Relaxed structures: amorphous SiO2/HfO2 with an oxide layer of 75% C and 25% Cs

Each slab has the added oxide between SiO2 below and HfO2 above. Learned potentials melted, quenched and relaxed it. DFT then relaxed only its middle, for up to 12 steps.

A slab (C6Cs2Hf24O109Si24), relaxed in r2SCAN:
165
Lattice="10.5 0 0 0 10.5 0 0 0 30" pbc="T T F"
O 10.174 3.996 5.046
O 0.719 6.55 5.114
O 10.313 9.225 5.207
O 7.575 3.194 5.348
O 9.475 1.37 5.437
O 2.319 4.42 5.425
O 6.128 1.006 5.524
O 4.923 3.544 5.699
Si 0.816 5 5.678
Si 9.132 2.937 5.755
Si 0.765 8.012 5.818
O 2.261 8.677 5.878
Si 6.217 2.586 6.025
O 4.152 6.164 5.967
Si 10.264 0.127 6.091
O 5.412 8.695 6.101
Si 3.755 4.588 6.197
O 3.888 0.28 6.277
O 1.303 0.606 6.307
Si 5.433 10.312 6.418
Si 2.505 10.096 6.68
Si 4.936 7.294 6.843
O 0.504 5.069 7.276
O 6.242 6.45 7.29
O 9.269 3.171 7.359
O 0.287 7.834 7.362
O 9.679 10.195 7.554
O 6.409 2.52 7.65
O 8.171 8.088 7.712
O 3.454 4.271 7.761
O 6.099 10.469 7.901
Si 9.75 4.507 8.144
O 4.032 7.667 8.147
Si 9.619 8.668 8.112
O 8.523 5.543 8.27
Si 7.463 6.754 8.283
O 2.544 9.824 8.272
Si 6.594 1.3 8.712
Si 3.315 8.717 9.161
O 8.117 1.176 9.296
Si 3.202 4.128 9.335
O 10.23 4.153 9.628
O 2.11 2.909 9.679
O 6.845 7.05 9.737
O 9.813 8.413 9.681
O 5.668 1.543 10.008
O 4.67 4.112 10.063
O 2.482 5.392 10.078
O 2.208 8.073 10.145
O 4.423 9.411 10.116
Si 0.692 3.187 10.501
Si 8.772 1.148 10.798
O 10.234 1.9 10.854
Si 9.482 8.648 11.246
Si 6.828 7.06 11.349
O 8.899 10.139 11.344
Si 6.004 1.603 11.596
Si 5.083 4.433 11.624
Si 2.264 5.223 11.695
Si 1.925 8.128 11.742
Si 4.675 9.332 11.722
O 7.618 1.746 11.775
O 1.149 4.022 11.843
O 6.276 5.557 11.757
O 8.366 7.544 11.765
O 5.785 8.157 11.939
O 0.419 8.691 12.024
O 5.282 0.272 12.227
O 5.461 2.98 12.26
O 1.807 6.619 12.324
O 3.697 4.853 12.362
O 3.207 8.942 12.377
O 1.739 1.178 13.317
C 0.645 1.08 13.727
O 10.058 0.993 14.127
O 5.493 9.06 14.791
C 6.51 8.521 14.932
O 5.454 5.652 14.965
O 7.562 8.032 15.019
Cs 4.262 2.433 15.184
Cs 8.447 5.134 15.845
O 7.469 2.414 15.957
O 3.098 10.032 15.965
O 2.474 7.802 16.093
C 2.794 8.913 16.052
C 5.403 5.689 16.207
O 0.504 3.304 16.79
O 5.385 4.535 16.874
O 5.442 6.826 16.854
C 7.042 1.973 17.015
O 6.339 0.88 17.091
O 0.915 1.082 17.05
C 1.121 2.316 17.288
O 7.215 2.626 18.187
O 1.958 2.64 18.264
O 1.552 5.747 18.713
O 6.859 5.695 18.72
O 9.576 5.692 18.7
O 1.521 9.051 18.673
O 6.766 9.068 18.661
O 9.533 9.095 18.709
O 4.261 9.165 18.665
O 4.576 2.156 18.767
Hf 5.547 0.234 18.91
O 9.855 2.147 18.921
Hf 5.6 4.05 18.926
O 4.308 5.663 18.903
Hf 5.604 7.352 18.94
Hf 0.274 0.224 18.961
Hf 0.376 4.061 19.02
Hf 0.383 7.397 19.151
O 7.089 0.549 20.191
O 1.837 0.554 20.18
Hf 3.111 2.206 20.204
Hf 8.306 2.212 20.22
Hf 8.181 5.666 20.232
Hf 8.138 9.142 20.199
Hf 2.951 9.162 20.205
Hf 2.923 5.674 20.278
O 7.077 3.834 20.394
O 1.812 3.853 20.436
O 7.05 7.406 20.499
O 1.782 7.435 20.593
O 9.579 0.326 20.678
O 4.325 0.387 20.668
O 4.345 3.903 20.689
O 9.605 3.988 20.677
O 9.571 7.411 20.698
O 4.316 7.482 20.659
O 3.188 2.178 22.347
O 3.186 9.168 22.349
O 8.439 2.18 22.352
O 3.179 5.664 22.35
O 8.429 5.664 22.352
O 8.438 9.168 22.35
O 0.462 2.17 22.542
O 5.713 2.173 22.545
O 0.456 5.666 22.547
O 0.463 9.165 22.539
O 5.708 9.169 22.546
O 5.705 5.672 22.551
Hf 4.598 0.423 22.834
Hf 9.849 0.417 22.832
Hf 4.592 3.921 22.837
Hf 9.839 3.917 22.838
Hf 4.592 7.419 22.837
Hf 9.844 7.415 22.835
Hf 1.93 2.169 23.93
Hf 7.181 2.172 23.934
Hf 1.925 5.665 23.934
Hf 7.176 5.67 23.938
Hf 1.929 9.165 23.93
Hf 7.179 9.169 23.932
O 3.22 0.421 24.298
O 8.472 0.422 24.299
O 3.216 3.918 24.308
O 8.466 3.921 24.313
O 3.217 7.417 24.305
O 8.469 7.417 24.303
O 0.781 0.415 24.357
O 6.032 0.421 24.36
O 0.774 3.916 24.364
O 6.025 3.921 24.366
O 0.777 7.418 24.362
O 6.027 7.424 24.367

A slab (C6Cs2Hf24O109Si24), relaxed in r2SCAN:
165
Lattice="10.5 0 0 0 10.5 0 0 0 31" pbc="T T F"
O 3.506 0.895 5.474
O 6.03 0.002 5.601
O 0.724 1.404 5.624
O 8.492 1.073 5.702
O 3.828 8.836 5.913
Si 4.524 10.298 6.137
Si 2.151 1.126 6.357
Si 7.138 0.727 6.547
Si 9.848 1.529 6.481
O 7.426 4.479 6.53
O 1.508 7.546 6.474
O 4.62 3.964 6.586
O 1.972 4.996 6.683
O 9.909 5.659 6.764
O 9.697 3.078 6.888
Si 2.565 8.672 6.957
O 6.497 2.115 7.117
Si 0.924 6.165 7.148
O 1.912 10.171 7.078
Si 6.124 3.7 7.189
Si 8.919 4.444 7.236
O 2.488 2.455 7.252
Si 3.104 3.962 7.253
O 7.571 10.186 7.73
O 4.598 0.019 7.775
O 9.974 0.565 7.794
O 3.237 8.404 8.431
Si 8.942 10.105 8.612
O 6.092 4.233 8.732
O 3.309 4.565 8.718
O 0.801 6.593 8.717
O 9.435 8.549 8.847
O 8.658 4.427 8.854
Si 4.135 9.627 9.06
Si 0.009 7.604 9.639
Si 7.294 4.563 9.751
O 5.496 9.23 9.925
O 8.737 0.324 10.008
O 3.272 10.462 10.193
Si 3.185 5.009 10.287
O 7.282 6.033 10.45
O 0.911 8.724 10.401
O 4.255 6.091 10.706
O 9.839 6.676 10.756
O 1.826 5.518 10.946
O 3.626 3.553 11.004
O 7.022 3.57 11.062
Si 5.916 9.307 11.489
Si 8.631 0.248 11.583
Si 3.245 10.471 11.808
O 9.705 4.426 11.936
O 7.072 10.398 11.902
Si 7.265 6.53 11.977
Si 0.625 8.92 11.968
O 9.061 1.702 12.096
O 6.502 7.933 12.1
O 9.705 9.707 12.22
Si 10.216 6.09 12.271
O 4.55 9.621 12.335
O 3.345 1.423 12.493
Si 3.647 3.002 12.458
O 1.89 9.832 12.469
Si 6.548 3.857 12.588
Si 9.266 3.133 12.762
O 0.563 7.53 12.767
O 6.388 5.45 12.879
O 8.648 6.57 12.855
O 5.16 3.181 13.1
Cs 3.334 6.83 13.366
O 2.584 3.752 13.496
O 7.822 3.391 13.556
O 0.027 2.843 13.829
O 0.422 5.442 13.841
Si 1.114 4.021 14.068
O 10.398 0.096 14.919
C 0.941 0.608 14.882
O 1.987 1.096 14.925
Cs 8.023 5.765 15.642
O 3.849 9.061 15.649
O 4.921 1.442 15.65
O 1.406 3.932 15.784
C 5.431 2.118 16.421
C 3.277 9.67 16.442
O 8.232 10.203 16.671
O 4.944 6.454 16.751
C 0.977 3.45 16.872
C 9.044 0.34 17.197
O 5.987 2.807 17.204
O 10.267 3.585 17.151
O 2.676 10.239 17.282
O 1.801 2.879 17.614
C 4.313 6.768 17.726
O 9.858 0.973 17.755
O 3.095 7.239 17.772
O 4.864 6.686 18.978
O 7.725 1.681 19.222
O 7.742 4.191 19.21
O 4.376 1.622 19.252
Hf 9.398 3.021 19.343
O 4.348 4.146 19.276
O 0.678 6.853 19.302
O 7.883 6.921 19.292
O 0.747 9.362 19.345
O 4.367 9.185 19.431
O 7.853 9.399 19.41
Hf 2.701 2.958 19.477
Hf 2.407 8.13 19.504
Hf 6.049 2.821 19.621
O 0.809 3.829 19.654
Hf 9.554 8.01 19.806
Hf 6.193 8.127 19.759
O 9.757 1.398 20.639
O 2.375 1.354 20.681
Hf 4.304 0.218 20.754
Hf 7.841 0.337 20.793
Hf 0.81 5.432 20.82
Hf 4.364 5.476 20.821
Hf 7.825 5.474 20.817
O 2.665 6.632 20.813
Hf 0.804 0.145 20.908
O 6.058 1.38 21.084
O 6.07 6.681 21.143
O 9.424 4.096 21.218
O 2.692 4.127 21.287
O 6.074 4.119 21.256
O 9.564 6.645 21.251
O 2.552 9.364 21.273
O 6.104 9.416 21.314
O 9.562 9.392 21.341
O 0.831 5.274 22.95
O 4.317 5.275 22.95
O 7.821 5.274 22.946
O 0.83 0.026 22.954
O 4.325 0.023 22.958
O 7.829 0.024 22.959
O 7.833 2.749 23.148
O 0.825 8 23.145
O 7.826 7.998 23.142
O 0.831 2.748 23.152
O 4.328 2.748 23.15
O 4.324 7.999 23.151
Hf 2.579 3.865 23.438
Hf 6.078 3.864 23.432
Hf 9.582 3.863 23.434
Hf 2.574 9.116 23.438
Hf 6.076 9.116 23.442
Hf 9.577 9.116 23.438
Hf 0.831 1.277 24.542
Hf 4.33 1.279 24.541
Hf 7.831 1.281 24.541
Hf 0.825 6.53 24.535
Hf 4.322 6.526 24.535
Hf 7.823 6.528 24.53
O 2.575 5.236 24.912
O 6.072 5.235 24.901
O 9.575 5.238 24.902
O 2.577 10.485 24.913
O 6.079 10.486 24.914
O 9.584 10.485 24.911
O 2.581 2.428 24.968
O 6.082 2.428 24.961
O 9.58 2.429 24.968
O 2.571 7.678 24.965
O 6.076 7.676 24.963
O 9.572 7.678 24.962

A slab (C6Cs2Hf24O109Si24), relaxed in r2SCAN:
165
Lattice="10.5 0 0 0 10.5 0 0 0 30" pbc="T T F"
O 4.682 3.587 5.079
O 3.889 1.062 5.164
O 7.399 4.626 5.191
O 5.248 6.187 5.157
O 4.439 8.883 5.254
O 2.062 2.992 5.516
O 0.279 1.008 5.596
Si 5.783 4.693 5.575
Si 3.622 2.554 5.803
O 9.86 3.636 5.768
O 9.553 6.292 5.926
O 8.658 9.953 5.852
Si 5.192 7.603 5.952
Si 4.602 10.347 5.961
O 6.201 0.14 6.128
Si 0.587 2.57 6.088
Si 8.778 4.847 6.092
O 6.732 8.081 6.229
O 0.325 8.695 6.363
Si 10.162 10.208 6.393
Si 7.301 9.563 6.631
Si 10.303 7.266 7.017
O 5.727 4.439 7.167
O 4.367 7.405 7.322
O 3.867 2.398 7.422
O 4.069 10.345 7.506
O 8.222 4.952 7.638
O 1.017 6.368 7.633
O 0.714 2.523 7.704
O 10.142 0.188 7.947
O 7.586 9.566 8.234
Si 6.739 4.906 8.325
O 9.318 7.638 8.261
Si 4.22 1.172 8.448
Si 10.347 1.604 8.715
O 8.716 2.056 8.832
Si 4.479 6.776 8.795
O 5.842 1.459 8.86
O 3.25 5.71 8.967
O 5.975 6.173 8.965
Si 1.651 5.993 9.07
Si 8.498 8.656 9.224
Si 7.194 2.216 9.499
O 6.823 3.802 9.465
O 3.347 1.025 9.766
O 1.034 4.661 9.845
O 4.307 7.898 9.931
O 0.502 1.485 10.149
O 1.372 7.216 10.094
O 9.511 9.431 10.239
O 7.476 7.937 10.262
O 7.357 1.943 11.068
Si 3.56 0.765 11.373
Si 1.03 4.394 11.435
O 6.461 10.147 11.395
Si 4.22 8.197 11.524
Si 6.99 8.664 11.646
O 2.813 3.909 11.691
Si 1.449 7.24 11.723
O 3.717 9.699 11.701
Si 0.634 1.518 11.785
C 3.938 4.299 11.795
O 4.832 1.615 11.861
O 4.997 4.708 11.881
Si 9.739 9.387 11.853
O 2.181 1.219 12.044
O 0.323 3.126 12.042
Si 6.425 1.143 12.146
O 0.924 5.762 12.246
O 3.014 7.282 12.154
O 5.672 7.854 12.19
O 0.476 8.396 12.219
O 10.122 0.384 12.348
O 8.376 8.775 12.537
O 6.862 1.232 13.618
O 1.282 1.93 14.449
O 3.315 4.415 14.637
O 8.58 5.877 14.826
O 1.756 9.195 14.76
C 2.742 9.781 14.937
C 2.236 4.61 15.052
O 3.737 10.345 15.091
Cs 6.022 3.818 15.411
O 1.167 4.865 15.425
Cs 8.741 10.316 15.437
C 9.292 6.495 15.494
C 1.263 1.957 15.747
O 10.04 7.16 16.092
O 6.019 7.369 16.22
O 3.729 7.373 16.3
O 0.083 1.913 16.367
O 2.415 2.03 16.409
C 4.889 7.761 16.661
O 4.935 8.543 17.731
O 8.226 3.215 18.138
O 4.888 3.262 18.119
O 8.383 8.472 18.149
O 8.227 0.737 18.225
O 4.856 0.764 18.233
O 1.288 5.972 18.223
O 8.341 5.983 18.163
O 1.253 8.446 18.18
O 1.264 3.243 18.302
O 1.31 0.714 18.356
Hf 2.988 2.045 18.381
O 4.816 6.102 18.38
Hf 10.077 2.05 18.491
Hf 2.928 7.19 18.472
Hf 6.679 7.229 18.505
Hf 10.073 7.303 18.636
Hf 6.542 2.075 18.675
Hf 4.791 4.613 19.729
Hf 8.307 4.601 19.713
Hf 1.329 9.85 19.742
Hf 8.316 9.885 19.717
Hf 4.798 9.962 19.743
Hf 1.298 4.597 19.754
O 3.176 8.72 19.778
O 6.485 8.752 19.822
O 3.091 3.483 19.915
O 9.999 3.488 19.982
O 10.052 8.73 20.033
O 6.548 3.485 20.063
O 3.093 0.764 20.169
O 6.555 0.764 20.229
O 10.015 0.758 20.16
O 2.993 6.015 20.177
O 6.647 6.027 20.165
O 10.039 6.018 20.189
O 1.303 4.863 21.867
O 4.801 4.862 21.866
O 8.297 4.864 21.869
O 1.312 10.113 21.863
O 4.813 10.112 21.868
O 8.308 10.115 21.864
O 1.305 2.142 22.057
O 4.806 2.141 22.064
O 8.305 2.145 22.06
O 1.306 7.391 22.061
O 4.808 7.392 22.063
O 8.307 7.392 22.062
Hf 3.055 1.028 22.347
Hf 6.556 1.028 22.35
Hf 10.055 1.03 22.343
Hf 3.056 6.279 22.348
Hf 10.055 6.278 22.349
Hf 6.555 6.277 22.351
Hf 1.302 3.614 23.45
Hf 1.309 8.866 23.449
Hf 4.802 3.616 23.452
Hf 8.302 3.615 23.454
Hf 4.81 8.865 23.453
Hf 8.309 8.865 23.45
O 3.051 4.913 23.824
O 6.546 4.91 23.827
O 10.048 4.91 23.823
O 3.06 10.164 23.824
O 6.561 10.161 23.826
O 10.058 10.161 23.816
O 3.05 2.47 23.872
O 6.554 2.468 23.878
O 10.055 2.467 23.874
O 3.058 7.722 23.872
O 6.56 7.718 23.878
O 10.059 7.719 23.877

A slab (C6Cs2Hf24O109Si24), relaxed in r2SCAN:
165
Lattice="10.5 0 0 0 10.5 0 0 0 30" pbc="T T F"
O 6.951 3.549 5.024
O 6.337 0.711 5.094
O 4.456 2.57 5.395
O 8.089 6.135 5.35
O 9.718 8.455 5.407
Si 6.037 2.273 5.536
O 7.079 8.586 5.576
O 1.895 8.942 5.558
O 0.237 0.528 5.701
Si 8.378 7.651 5.942
O 2.039 2.406 6.031
Si 7.242 4.876 5.997
Si 0.393 9.435 6
Si 6.135 9.835 6.016
O 3.613 6.975 6.086
O 4.548 9.423 6.066
O 5.799 5.492 6.39
Si 3.227 8.515 6.413
O 9.952 2.892 6.522
Si 0.662 1.818 6.607
Si 3.451 2.865 6.65
O 3.433 4.455 6.933
Si 4.321 5.8 6.956
O 6.229 2.314 7.133
O 8.01 4.345 7.341
O 8.595 7.397 7.529
O 6.647 10.227 7.513
O 0.296 9.447 7.613
Si 8.977 3.139 7.805
O 2.76 8.645 7.987
Si 6.831 1.205 8.134
O 3.767 2.085 8.068
O 0.946 1.65 8.218
O 8.358 1.677 8.236
O 4.397 6.359 8.453
Si 1.286 8.733 8.675
O 0.512 7.299 8.851
Si 9.371 7.366 8.931
O 9.812 3.463 9.158
O 5.966 1.288 9.475
Si 0.658 2.606 9.521
Si 4.396 1.787 9.577
O 8.926 8.71 9.735
O 8.932 6.098 9.843
O 1.702 3.804 9.885
Si 4.186 6.597 10.01
O 1.27 9.543 10.045
O 3.626 0.631 10.393
O 2.588 6.366 10.377
O 4.955 7.969 10.417
O 4.555 3.079 10.514
O 0.542 1.571 10.76
O 4.984 5.464 10.784
Si 1.831 5.027 10.982
Si 0.831 0.034 11.246
Si 8.795 8.875 11.342
Si 9.303 5.968 11.425
O 0.322 5.339 11.573
O 7.207 9.175 11.63
Si 4.468 4.204 11.671
Si 5.713 8.439 11.794
O 9.848 10.04 11.812
O 9.302 7.488 12.034
Si 3.676 0.366 12.065
O 2.902 4.462 12.092
O 8.062 5.209 12.159
O 2.05 10.478 12.317
Cs 7.159 1.813 12.353
O 4.656 9.521 12.381
O 6.076 7.098 12.668
O 4.232 1.596 12.842
O 5.613 4.359 12.838
Si 6.695 5.613 13.052
O 3.314 6.928 14.199
O 7.141 5.623 14.578
O 9.242 8.79 14.731
C 3.982 7.642 14.828
C 9.651 7.711 14.862
O 7.4 0.474 15.038
O 10.095 6.644 14.963
O 1.644 9.209 15.212
C 1.167 10.263 15.237
O 0.673 0.815 15.271
O 4.654 8.354 15.456
C 7.925 0.304 16.052
O 5.202 2.074 16.064
Cs 0.445 3.87 16.153
C 4.33 1.436 16.447
O 4.98 5.429 16.429
Hf 7.03 5.678 16.582
O 3.445 0.741 16.797
O 3.232 4.17 17.009
O 7.843 7.383 16.995
O 8.48 0.152 17.065
O 8.211 4.283 17.197
C 4.11 5.04 17.278
O 4.104 5.513 18.493
O 1.327 5.279 18.777
O 6.672 5.739 18.779
O 1.618 9.664 18.766
O 9.266 2.191 18.923
O 1.505 2.305 18.898
O 4.057 2.338 18.927
O 6.705 9.393 18.946
O 6.824 2.215 19.008
Hf 7.915 7.609 18.966
Hf 2.735 0.711 19.189
Hf 2.775 3.973 19.245
Hf 8.116 3.962 19.218
O 9.28 9.061 19.283
Hf 8.126 0.504 19.43
O 9.178 6.136 19.425
O 4.34 0.299 20.34
Hf 5.441 2.311 20.427
Hf 0.344 5.691 20.399
Hf 5.412 5.835 20.41
O 4.387 7.547 20.351
Hf 0.462 9.358 20.357
Hf 0.15 2.291 20.461
Hf 5.484 9.154 20.532
O 9.578 3.993 20.644
O 4.289 4.149 20.657
O 9.626 0.523 20.769
O 1.665 0.607 20.919
O 6.809 4.04 20.868
O 1.147 7.534 20.876
O 6.919 7.493 20.882
O 6.842 0.555 20.98
O 1.606 3.958 20.965
O 0.418 2.28 22.581
O 5.667 2.28 22.588
O 0.418 5.78 22.583
O 5.668 5.779 22.589
O 0.419 9.279 22.584
O 5.669 9.279 22.588
O 2.946 2.275 22.784
O 8.194 2.275 22.784
O 2.946 5.775 22.782
O 8.194 5.776 22.783
O 2.947 9.275 22.78
O 8.196 9.274 22.784
Hf 1.834 0.525 23.067
Hf 7.083 0.524 23.073
Hf 1.833 4.025 23.067
Hf 7.082 4.025 23.072
Hf 1.833 7.525 23.066
Hf 7.082 7.525 23.072
Hf 4.419 2.273 24.173
Hf 9.671 2.274 24.167
Hf 4.418 5.774 24.172
Hf 9.67 5.774 24.169
Hf 4.418 9.273 24.171
Hf 9.671 9.273 24.17
O 0.465 0.528 24.54
O 5.714 0.526 24.545
O 0.465 4.026 24.539
O 5.714 4.026 24.546
O 0.466 7.527 24.541
O 5.714 7.528 24.546
O 3.274 0.524 24.595
O 8.526 0.524 24.596
O 3.273 4.026 24.594
O 8.525 4.025 24.594
O 3.273 7.524 24.593
O 8.525 7.524 24.597

A slab (C6Cs2Hf24O109Si24), relaxed in r2SCAN:
165
Lattice="10.5 0 0 0 10.5 0 0 0 30" pbc="T T F"
O 7.549 8.555 5.005
O 10.416 8.448 5.141
O 9.002 6.321 5.186
O 5.518 10.246 5.349
O 6.22 2.295 5.536
Si 8.935 7.883 5.546
O 3.552 1.296 5.646
O 8.865 1.651 5.729
O 2.024 6.709 5.798
O 2.268 9.375 5.758
O 0.997 1.225 5.875
O 0.493 4.634 5.944
Si 5.123 1.172 6.026
O 8.237 4.099 5.996
Si 1.264 8.144 6.045
Si 6.49 9.203 6.083
Si 7.66 2.62 6.248
Si 9.44 5.14 6.214
Si 2.34 0.419 6.28
Si 10.136 1.412 6.699
Si 1.809 5.321 6.665
O 5.609 8.139 6.939
O 3.163 4.462 6.967
O 7.305 10.165 7.132
O 8.773 8.165 7.154
O 9.89 0.076 7.578
O 0.75 8.021 7.594
O 5.156 1.197 7.664
O 10.246 2.674 7.728
O 9.471 5.821 7.692
O 2.434 0.303 7.89
O 7.465 2.416 7.852
Si 8.641 9.618 7.856
O 1.423 5.681 8.218
O 5.323 3.706 8.364
Si 4.047 4.688 8.359
O 4.529 6.225 8.37
Si 0.167 6.698 8.39
Si 5.025 7.752 8.415
Si 6.013 2.256 8.561
O 3.753 8.69 8.831
Si 2.835 9.984 9.215
Si 10.313 2.842 9.319
O 8.427 9.439 9.426
O 6.252 7.847 9.484
O 1.348 2.56 9.789
O 3.314 4.328 9.763
O 10.327 7.142 9.872
O 9.309 1.804 10.044
O 9.945 4.301 9.955
O 6.171 1.778 10.092
O 1.467 9.693 10.073
O 3.728 0.428 10.181
Si 7.33 8.682 10.354
Si 2.335 3.478 10.709
O 7.175 4.708 11.019
O 6.509 9.798 11.146
Si 6.379 0.871 11.443
Si 9.81 7.37 11.381
O 8.241 7.795 11.357
Si 10.316 4.488 11.546
O 1.442 4.477 11.63
Si 0.992 9.915 11.627
Si 3.535 0.922 11.714
Si 9.274 1.694 11.67
O 3.079 2.474 11.723
C 6.438 4.519 11.9
O 10.358 0.529 11.99
O 7.754 1.388 12.138
O 9.84 5.919 12.132
O 0.29 8.49 12.066
O 9.719 3.155 12.291
O 5.03 0.961 12.362
O 2.381 10.44 12.372
O 5.698 4.329 12.778
O 1.651 6.604 14.125
C 2.486 5.801 14.228
O 3.32 4.995 14.294
O 4.687 8.255 14.891
O 7.199 0.075 15.19
O 0.646 0.782 15.18
C 4.369 9.314 15.227
O 4.01 10.369 15.543
C 1.309 1.281 15.999
Cs 5.06 2.906 16.051
Cs 9.966 8.135 16.292
C 7.244 0.087 16.428
O 2 1.825 16.793
O 2.368 5.966 16.968
O 2.287 8.251 16.971
O 7.24 1.244 17.08
O 7.301 9.432 17.087
C 2.694 7.119 17.39
O 3.391 7.15 18.52
O 3.316 3.53 18.805
O 6.063 3.669 18.846
O 8.593 7.046 18.772
O 0.81 0.106 18.876
O 3.288 0.151 18.893
O 0.832 3.583 18.896
O 8.54 3.647 18.851
O 6.102 7.059 18.92
O 8.585 0.1 18.971
O 0.916 7.116 19.007
O 6.066 0.087 19.082
Hf 7.398 1.81 19.153
Hf 2.074 5.229 19.163
Hf 7.362 8.892 19.153
Hf 2.072 8.969 19.209
Hf 2.138 1.852 19.279
Hf 7.405 5.354 19.298
Hf 4.688 0.103 20.449
Hf 9.951 0.099 20.429
Hf 4.742 3.596 20.369
Hf 9.938 3.595 20.397
Hf 4.803 7.114 20.43
Hf 9.957 7.104 20.399
O 3.595 5.42 20.48
O 3.57 8.764 20.551
O 8.839 8.805 20.63
O 3.574 1.881 20.705
O 8.845 1.875 20.656
O 8.833 5.366 20.716
O 6.107 1.917 20.842
O 0.879 5.3 20.843
O 0.871 1.848 20.866
O 6.118 5.341 20.893
O 6.104 8.798 20.887
O 0.872 8.905 20.867
O 4.97 0.102 22.549
O 10.22 0.101 22.54
O 10.217 3.609 22.541
O 10.217 7.101 22.54
O 4.965 3.605 22.551
O 4.966 7.102 22.55
O 2.247 0.098 22.739
O 7.495 0.1 22.741
O 2.245 3.597 22.742
O 7.492 3.601 22.746
O 2.245 7.097 22.745
O 7.494 7.1 22.746
Hf 1.135 1.846 23.024
Hf 6.382 1.849 23.034
Hf 1.131 5.347 23.027
Hf 6.38 5.351 23.036
Hf 1.134 8.846 23.025
Hf 6.383 8.85 23.034
Hf 3.717 0.096 24.132
Hf 8.971 0.098 24.126
Hf 3.715 3.596 24.135
Hf 8.97 3.6 24.128
Hf 3.717 7.096 24.135
Hf 8.971 7.098 24.129
O 5.013 1.85 24.506
O 10.265 1.852 24.494
O 5.01 5.351 24.509
O 10.263 5.352 24.502
O 5.012 8.849 24.506
O 10.265 8.848 24.497
O 2.57 1.845 24.556
O 7.825 1.849 24.556
O 2.569 5.345 24.558
O 7.823 5.35 24.559
O 2.57 8.848 24.556
O 7.824 8.851 24.557

A slab (C6Cs2Hf24O109Si24), relaxed in r2SCAN:
165
Lattice="10.5 0 0 0 10.5 0 0 0 30" pbc="T T F"
O 5.884 4.93 5.037
O 6.747 2.186 5.123
O 7.482 9.965 5.189
O 4.007 6.961 5.321
O 6.456 7.503 5.335
O 4.28 2.982 5.486
O 2.08 8.963 5.529
O 2.395 1.121 5.605
Si 5.82 3.424 5.693
O 1.711 3.65 5.689
O 1.597 6.34 5.659
Si 5.43 6.338 5.764
Si 7.099 0.85 5.989
Si 2.645 7.499 6.011
O 8.898 7.745 6.048
Si 7.484 8.54 6.001
Si 2.865 2.581 6.126
O 9.919 5.189 6.108
Si 1.023 4.974 6.3
Si 1.762 10.338 6.36
O 0.201 0.15 6.689
O 5.765 0.5 6.889
Si 9.241 6.435 6.938
O 8.332 1.097 7.009
O 6.34 3.605 7.234
O 5.428 6.012 7.38
O 7.07 8.876 7.549
O 7.943 5.783 7.629
O 2.886 7.628 7.615
O 3.097 2.569 7.725
Si 9.657 0.679 7.819
O 2.472 10.2 7.803
O 1.308 4.886 7.902
Si 6.574 5.019 8.016
O 10.321 6.966 8.059
Si 6.027 9.979 8.139
Si 3.154 8.936 8.537
O 10.076 2.051 8.614
O 4.735 9.194 8.667
Si 0.577 5.851 8.996
O 9.518 10.057 9.019
O 6.679 0.281 9.344
Si 3.095 2.541 9.31
O 6.513 4.715 9.577
O 9.815 5.222 9.79
O 3.605 1.119 9.924
O 1.65 2.932 9.911
O 4.037 3.672 9.982
O 2.469 8.759 9.951
Si 0.192 2.323 10.109
O 1.644 6.197 10.156
Si 9.75 10.18 10.645
O 7.147 2.367 10.78
Si 6.887 0.765 10.855
O 0.265 0.914 10.859
Si 6.784 3.938 10.97
O 9.945 3.202 11.235
Si 9.497 4.74 11.298
O 0.234 9.048 11.315
O 8.268 10.47 11.334
Si 1.895 9 11.433
Si 3.886 0.856 11.524
Si 4.054 3.793 11.615
O 5.486 0.45 11.669
O 7.952 4.782 11.672
Si 2.035 6.105 11.732
O 5.577 4.077 12.016
O 3.278 5.133 12.047
O 2.801 10.241 12.023
O 3.608 2.33 12.221
O 2.215 7.623 12.253
O 10.106 5.741 12.457
O 0.965 5.215 12.615
O 6.846 2.11 14.002
C 7.469 2.947 14.526
O 0.896 9.246 14.516
Cs 7.037 9.462 14.876
O 8.031 3.84 15.003
C 1.289 8.246 14.96
O 4.098 9.924 14.979
O 1.625 7.21 15.348
O 9.095 0.983 15.39
O 3.314 4.289 15.444
Cs 1.727 1.521 15.702
O 8.843 6.725 15.692
C 3.56 5.194 16.126
C 4.056 9.74 16.219
C 9.287 0.855 16.608
O 3.827 6.117 16.783
C 8.887 6.377 16.762
O 2.919 9.66 16.884
O 5.099 9.631 16.989
O 9.287 10.172 17.169
O 9.585 1.894 17.347
O 2.355 1.089 18.81
O 7.621 4.407 18.845
O 10.108 4.457 18.838
O 7.589 7.836 18.848
O 10.087 7.813 18.836
O 4.878 1.022 18.863
O 2.391 4.365 18.874
O 4.871 4.358 18.855
O 2.396 7.797 18.903
O 4.848 7.764 18.874
Hf 3.807 9.567 18.859
O 7.816 0.89 19.014
Hf 8.853 2.767 19.104
Hf 8.8 9.48 19.078
Hf 3.748 2.664 19.328
Hf 3.695 6.106 19.285
Hf 8.964 6.122 19.263
O 10.438 9.856 20.192
O 10.446 2.453 20.294
Hf 1.027 4.377 20.342
Hf 1.052 7.924 20.319
Hf 1.249 0.873 20.426
Hf 6.299 0.889 20.379
Hf 6.288 4.385 20.401
Hf 6.245 7.871 20.391
O 5.203 9.642 20.471
O 5.143 6.1 20.715
O 10.437 6.143 20.67
O 5.173 2.651 20.752
O 7.705 2.709 20.837
O 2.462 9.644 20.779
O 7.701 9.562 20.841
O 2.447 2.67 20.902
O 2.422 6.095 20.858
O 7.686 6.119 20.852
O 1.293 0.894 22.517
O 6.544 0.891 22.519
O 1.289 4.381 22.527
O 6.54 4.381 22.521
O 1.291 7.88 22.517
O 6.542 7.882 22.515
O 3.818 0.884 22.708
O 9.068 0.888 22.715
O 3.814 4.38 22.721
O 9.065 4.385 22.724
O 3.814 7.878 22.706
O 9.065 7.886 22.712
Hf 2.698 2.631 23.007
Hf 7.949 2.635 23.009
Hf 2.697 6.129 23.006
Hf 7.95 6.134 23.004
Hf 2.702 9.632 22.994
Hf 7.952 9.636 23.002
Hf 0.037 0.885 24.102
Hf 5.284 0.881 24.099
Hf 0.033 4.384 24.11
Hf 5.285 4.379 24.104
Hf 0.034 7.884 24.099
Hf 5.282 7.879 24.094
O 1.325 2.631 24.481
O 4.134 2.627 24.533
O 6.574 2.633 24.478
O 9.386 2.634 24.538
O 1.324 6.136 24.478
O 4.135 6.134 24.53
O 6.573 6.133 24.471
O 9.384 6.139 24.532
O 1.325 9.636 24.461
O 4.135 9.629 24.519
O 6.573 9.632 24.466
O 9.386 9.635 24.53
